Relaxed structures: Lu3CuS3Te2

Biaxial strain was applied to Lu3CuS3Te2 in the (10-10) plane. Positive strain is tensile. Indices refer to the conventional cell of the ordered crystal (P-62m). The atoms and the rest of the lattice relaxed, so that the only stress is the imposed one.

Lu3CuS3Te2 (P-62m), -3% biaxial strain in the (10-10) plane, relaxed in PBE (GPAW):
{"group": "Amm2", "cell": {"a": 4.172, "b": 16.81, "c": 9.098}, "sites": [["Cu", "2b", 0.5, 0, 0.0111], ["Lu", "2a", 0, 0, 0.6153], ["Lu", "4d", 0, 0.1911, 0.1883], ["S", "2b", 0.5, 0, 0.7649], ["S", "4e", 0.5, 0.1201, 0.1099], ["Te", "4d", 0, 0.1652, 0.5061]]}

Lu3CuS3Te2 (P-62m), -1.5% biaxial strain in the (10-10) plane, relaxed in PBE (GPAW):
{"group": "Amm2", "cell": {"a": 4.236, "b": 16.537, "c": 9.239}, "sites": [["Cu", "2b", 0.5, 0, 0.0049], ["Lu", "2a", 0, 0, 0.619], ["Lu", "4d", 0, 0.1897, 0.1884], ["S", "2b", 0.5, 0, 0.7634], ["S", "4e", 0.5, 0.1192, 0.1149], ["Te", "4d", 0, 0.166, 0.503]]}

Lu3CuS3Te2 (P-62m), +1.5% biaxial strain in the (10-10) plane, relaxed in PBE (GPAW):
{"group": "Amm2", "cell": {"a": 4.365, "b": 15.944, "c": 9.521}, "sites": [["Cu", "2b", 0.5, 0, 0.9957], ["Lu", "2a", 0, 0, 0.6273], ["Lu", "4d", 0, 0.1871, 0.1884], ["S", "2b", 0.5, 0, 0.7621], ["S", "4e", 0.5, 0.1184, 0.1219], ["Te", "4d", 0, 0.1672, 0.4971]]}

Lu3CuS3Te2 (P-62m), +3% biaxial strain in the (10-10) plane, relaxed in PBE (GPAW):
{"group": "Amm2", "cell": {"a": 4.43, "b": 15.635, "c": 9.661}, "sites": [["Cu", "2b", 0.5, 0, 0.9922], ["Lu", "2a", 0, 0, 0.6313], ["Lu", "4d", 0, 0.1859, 0.1884], ["S", "2b", 0.5, 0, 0.7619], ["S", "4e", 0.5, 0.1184, 0.1245], ["Te", "4d", 0, 0.1677, 0.4944]]}

Lu3CuS3Te2 (P-62m), +3% biaxial strain in the (10-10) plane, relaxed in LDA (VASP):
{"group": "Amm2", "cell": {"a": 4.294, "b": 15.276, "c": 9.467}, "sites": [["Cu", "2b", 0.5, 0, 0.9926], ["Lu", "2a", 0, 0, 0.6303], ["Lu", "4d", 0, 0.1873, 0.1896], ["S", "2b", 0.5, 0, 0.7649], ["S", "4e", 0.5, 0.1173, 0.1229], ["Te", "4d", 0, 0.1677, 0.4937]]}

Lu3CuS3Te2 (P-62m), +3% biaxial strain in the (10-10) plane, other dimensions held, relaxed in PBE (GPAW):
{"group": "Amm2", "cell": {"a": 4.43, "b": 16.246, "c": 9.661}, "sites": [["Cu", "2b", 0.5, 0, 0.9966], ["Lu", "2a", 0, 0, 0.6298], ["Lu", "4d", 0, 0.1858, 0.1869], ["S", "2b", 0.5, 0, 0.7627], ["S", "4e", 0.5, 0.1185, 0.1208], ["Te", "4d", 0, 0.167, 0.4978]]}
